Relaxed structures: NaGaO2

Biaxial strain was applied to NaGaO2 in the (0001) plane. Positive strain is tensile. The atoms and the rest of the lattice relaxed, so that the only stress is the imposed one.

NaGaO2 (R-3m), relaxed in r2SCAN (our DFT code):
{"group": "R-3m", "cell": {"a": 2.977, "c": 15.946}, "sites": [["Ga", "3b", 0, 0, 0.5], ["Na", "3a", 0, 0, 0], ["O", "6c", 0, 0, 0.2328]]}

NaGaO2 (R-3m), relaxed in vdW-DF3-opt2 (Quantum ESPRESSO):
{"group": "R-3m", "cell": {"a": 2.998, "c": 15.995}, "sites": [["Ga", "3b", 0, 0, 0.5], ["Na", "3a", 0, 0, 0], ["O", "6c", 0, 0, 0.2332]]}

NaGaO2 (R-3m), relaxed in LDA (our DFT code):
{"group": "R-3m", "cell": {"a": 2.95, "c": 15.71}, "sites": [["Ga", "3b", 0, 0, 0.5], ["Na", "3a", 0, 0, 0], ["O", "6c", 0, 0, 0.2334]]}

NaGaO2 (R-3m), relaxed in r2SCAN+rVV10 (our DFT code):
{"group": "R-3m", "cell": {"a": 2.97, "c": 15.871}, "sites": [["Ga", "3b", 0, 0, 0.5], ["Na", "3a", 0, 0, 0], ["O", "6c", 0, 0, 0.2331]]}

NaGaO2 (R-3m), relaxed in HSE06 (our DFT code):
{"group": "R-3m", "cell": {"a": 2.977, "c": 16.007}, "sites": [["Ga", "3b", 0, 0, 0.5], ["Na", "3a", 0, 0, 0], ["O", "6c", 0, 0, 0.2323]]}

NaGaO2 (R-3m), +1% biaxial strain in the (0001) plane, relaxed in r2SCAN (our DFT code):
{"group": "R-3m", "cell": {"a": 3.007, "c": 15.872}, "sites": [["Ga", "3b", 0, 0, 0.5], ["Na", "3a", 0, 0, 0], ["O", "6c", 0, 0, 0.2325]]}

NaGaO2 (R-3m), +1% biaxial strain in the (0001) plane, relaxed in PBEsol (VASP):
{"group": "R-3m", "cell": {"a": 3.02, "c": 15.946}, "sites": [["Ga", "3b", 0, 0, 0.5], ["Na", "3a", 0, 0, 0], ["O", "6c", 0, 0, 0.2326]]}

NaGaO2 (R-3m), +1% biaxial strain in the (0001) plane, relaxed in r2SCAN+rVV10 (our DFT code):
{"group": "R-3m", "cell": {"a": 2.999, "c": 15.795}, "sites": [["Ga", "3b", 0, 0, 0.5], ["Na", "3a", 0, 0, 0], ["O", "6c", 0, 0, 0.2329]]}

NaGaO2 (R-3m), +1% biaxial strain in the (0001) plane, relaxed in HSE06 (our DFT code):
{"group": "R-3m", "cell": {"a": 3.007, "c": 15.937}, "sites": [["Ga", "3b", 0, 0, 0.5], ["Na", "3a", 0, 0, 0], ["O", "6c", 0, 0, 0.2321]]}

NaGaO2 (R-3m), +1% biaxial strain in the (0001) plane, relaxed in LDA (CP2K):
{"group": "R-3m", "cell": {"a": 2.991, "c": 15.619}, "sites": [["Ga", "3b", 0, 0, 0.5], ["Na", "3a", 0, 0, 0], ["O", "6c", 0, 0, 0.2336]]}

NaGaO2 (R-3m), +2% biaxial strain in the (0001) plane, relaxed in r2SCAN (our DFT code):
{"group": "R-3m", "cell": {"a": 3.037, "c": 15.799}, "sites": [["Ga", "3b", 0, 0, 0.5], ["Na", "3a", 0, 0, 0], ["O", "6c", 0, 0, 0.2323]]}

NaGaO2 (R-3m), +2% biaxial strain in the (0001) plane, relaxed in PBEsol (VASP):
{"group": "R-3m", "cell": {"a": 3.049, "c": 15.871}, "sites": [["Ga", "3b", 0, 0, 0.5], ["Na", "3a", 0, 0, 0], ["O", "6c", 0, 0, 0.2324]]}

NaGaO2 (R-3m), +2% biaxial strain in the (0001) plane, relaxed in r2SCAN+rVV10 (our DFT code):
{"group": "R-3m", "cell": {"a": 3.029, "c": 15.718}, "sites": [["Ga", "3b", 0, 0, 0.5], ["Na", "3a", 0, 0, 0], ["O", "6c", 0, 0, 0.2327]]}

NaGaO2 (R-3m), +2% biaxial strain in the (0001) plane, relaxed in HSE06 (our DFT code):
{"group": "R-3m", "cell": {"a": 3.036, "c": 15.868}, "sites": [["Ga", "3b", 0, 0, 0.5], ["Na", "3a", 0, 0, 0], ["O", "6c", 0, 0, 0.2318]]}

NaGaO2 (R-3m), +2% biaxial strain in the (0001) plane, relaxed in LDA (CP2K):
{"group": "R-3m", "cell": {"a": 3.021, "c": 15.535}, "sites": [["Ga", "3b", 0, 0, 0.5], ["Na", "3a", 0, 0, 0], ["O", "6c", 0, 0, 0.2333]]}

NaGaO2 (R-3m), +3% biaxial strain in the (0001) plane, relaxed in r2SCAN (our DFT code):
{"group": "R-3m", "cell": {"a": 3.067, "c": 15.726}, "sites": [["Ga", "3b", 0, 0, 0.5], ["Na", "3a", 0, 0, 0], ["O", "6c", 0, 0, 0.2322]]}

NaGaO2 (R-3m), +3% biaxial strain in the (0001) plane, relaxed in PBEsol (VASP):
{"group": "R-3m", "cell": {"a": 3.079, "c": 15.796}, "sites": [["Ga", "3b", 0, 0, 0.5], ["Na", "3a", 0, 0, 0], ["O", "6c", 0, 0, 0.2322]]}

NaGaO2 (R-3m), +3% biaxial strain in the (0001) plane, relaxed in vdW-DF3-opt2 (Quantum ESPRESSO):
{"group": "R-3m", "cell": {"a": 3.088, "c": 15.769}, "sites": [["Ga", "3b", 0, 0, 0.5], ["Na", "3a", 0, 0, 0], ["O", "6c", 0, 0, 0.2326]]}

NaGaO2 (R-3m), +3% biaxial strain in the (0001) plane, relaxed in LDA (our DFT code):
{"group": "R-3m", "cell": {"a": 3.039, "c": 15.469}, "sites": [["Ga", "3b", 0, 0, 0.5], ["Na", "3a", 0, 0, 0], ["O", "6c", 0, 0, 0.2328]]}

NaGaO2 (R-3m), +3% biaxial strain in the (0001) plane, relaxed in r2SCAN+rVV10 (our DFT code):
{"group": "R-3m", "cell": {"a": 3.059, "c": 15.641}, "sites": [["Ga", "3b", 0, 0, 0.5], ["Na", "3a", 0, 0, 0], ["O", "6c", 0, 0, 0.2325]]}

NaGaO2 (R-3m), +3% biaxial strain in the (0001) plane, relaxed in HSE06 (our DFT code):
{"group": "R-3m", "cell": {"a": 3.066, "c": 15.799}, "sites": [["Ga", "3b", 0, 0, 0.5], ["Na", "3a", 0, 0, 0], ["O", "6c", 0, 0, 0.2316]]}

NaGaO2 (R-3m), +3% biaxial strain in the (0001) plane, other dimensions held, relaxed in r2SCAN (our DFT code):
{"group": "R-3m", "cell": {"a": 3.067, "c": 15.947}, "sites": [["Ga", "3b", 0, 0, 0.5], ["Na", "3a", 0, 0, 0], ["O", "6c", 0, 0, 0.2316]]}

NaGaO2 (R-3m), +3% biaxial strain in the (0001) plane, other dimensions held, relaxed in PBEsol (VASP):
{"group": "R-3m", "cell": {"a": 3.079, "c": 16.022}, "sites": [["Ga", "3b", 0, 0, 0.5], ["Na", "3a", 0, 0, 0], ["O", "6c", 0, 0, 0.2316]]}

NaGaO2 (R-3m), +3% biaxial strain in the (0001) plane, other dimensions held, relaxed in r2SCAN+rVV10 (our DFT code):
{"group": "R-3m", "cell": {"a": 3.059, "c": 15.872}, "sites": [["Ga", "3b", 0, 0, 0.5], ["Na", "3a", 0, 0, 0], ["O", "6c", 0, 0, 0.2319]]}

NaGaO2 (R-3m), +3% biaxial strain in the (0001) plane, other dimensions held, relaxed in HSE06 (our DFT code):
{"group": "R-3m", "cell": {"a": 3.066, "c": 16.007}, "sites": [["Ga", "3b", 0, 0, 0.5], ["Na", "3a", 0, 0, 0], ["O", "6c", 0, 0, 0.2311]]}

NaGaO2 (R-3m), +3% biaxial strain in the (0001) plane, other dimensions held, relaxed in LDA (CP2K):
{"group": "R-3m", "cell": {"a": 3.051, "c": 15.702}, "sites": [["Ga", "3b", 0, 0, 0.5], ["Na", "3a", 0, 0, 0], ["O", "6c", 0, 0, 0.2325]]}
